Relaxed surfaces of CuGa2 (P4/mmm)

Miller indices refer to the conventional cell with roughly a = 2.8 Å, c = 5.8 Å. A slab's termination, or an adsorbate's site, needn't be the most stable one. Unless it was free, the lattice is the bulk crystal's, which may come from another functional.

A (001) slab (2 Cu and 4 Ga atoms), relaxed in r2SCAN:
6
Lattice="2.8149 0 0 0 2.8149 0 0 0 23.1459" pbc="T T F"
Ga 1.407 1.407 6.913
Cu 0 0 8.727
Ga 1.407 1.407 10.309
Ga 1.407 1.407 12.837
Cu 0 0 14.418
Ga 1.407 1.407 16.233

A (001) slab with H added as an adsorbate (10 Cu, 20 Ga and 1 H atoms), relaxed in r2SCAN with the first 15 atoms held:
31
Lattice="2.8149 5.6298 0 -5.6298 2.8149 0 0 0 23.1459" pbc="T T F"
Ga -1.407 1.407 5.663
Ga -4.222 4.222 5.663
Ga -1.407 4.222 5.663
Ga 1.407 4.222 5.663
Ga -1.407 7.037 5.663
Cu 0 0 7.477
Cu -2.815 2.815 7.477
Cu 0 2.815 7.477
Cu -2.815 5.63 7.477
Cu 0 5.63 7.477
Ga -1.407 1.407 9.059
Ga -4.222 4.222 9.059
Ga -1.407 4.222 9.059
Ga 1.407 4.222 9.059
Ga -1.407 7.037 9.059
Ga -4.222 4.222 11.533
Ga -1.413 1.436 11.595
Ga -1.402 4.194 11.595
Ga 1.436 4.228 11.595
Ga -1.436 7.032 11.595
Cu 0 5.63 13.065
Cu 0.027 0.056 13.206
Cu -2.871 2.842 13.206
Cu 0.056 2.788 13.206
Cu -2.842 5.573 13.206
Ga -1.523 1.426 14.931
Ga -4.222 4.222 14.888
Ga -1.292 4.204 14.931
Ga 1.426 4.338 14.931
Ga -1.426 6.922 14.931
H -4.222 4.222 16.44

A (001) slab with H added as an adsorbate (10 Cu, 20 Ga and 1 H atoms), relaxed in r2SCAN with the first 15 atoms held:
31
Lattice="2.8149 5.6298 0 -5.6298 2.8149 0 0 0 23.1459" pbc="T T F"
Ga -1.407 1.407 5.663
Ga -4.222 4.222 5.663
Ga -1.407 4.222 5.663
Ga 1.407 4.222 5.663
Ga -1.407 7.037 5.663
Cu 0 0 7.477
Cu -2.815 2.815 7.477
Cu 0 2.815 7.477
Cu -2.815 5.63 7.477
Cu 0 5.63 7.477
Ga -1.407 1.407 9.059
Ga -4.222 4.222 9.059
Ga -1.407 4.222 9.059
Ga 1.407 4.222 9.059
Ga -1.407 7.037 9.059
Ga -1.414 1.408 11.567
Ga -4.216 4.222 11.567
Ga -1.412 4.206 11.586
Ga 1.407 4.222 11.593
Ga -1.403 7.053 11.586
Cu -2.801 5.613 13.142
Cu -0.014 5.646 13.142
Cu -5.616 2.824 13.159
Cu -2.815 2.815 13.235
Cu -0.013 2.806 13.159
Ga -1.411 1.392 14.939
Ga -4.218 4.238 14.939
Ga 1.407 4.222 14.874
Ga -1.365 4.259 14.996
Ga -1.45 7 14.996
H 0 1.407 16.036
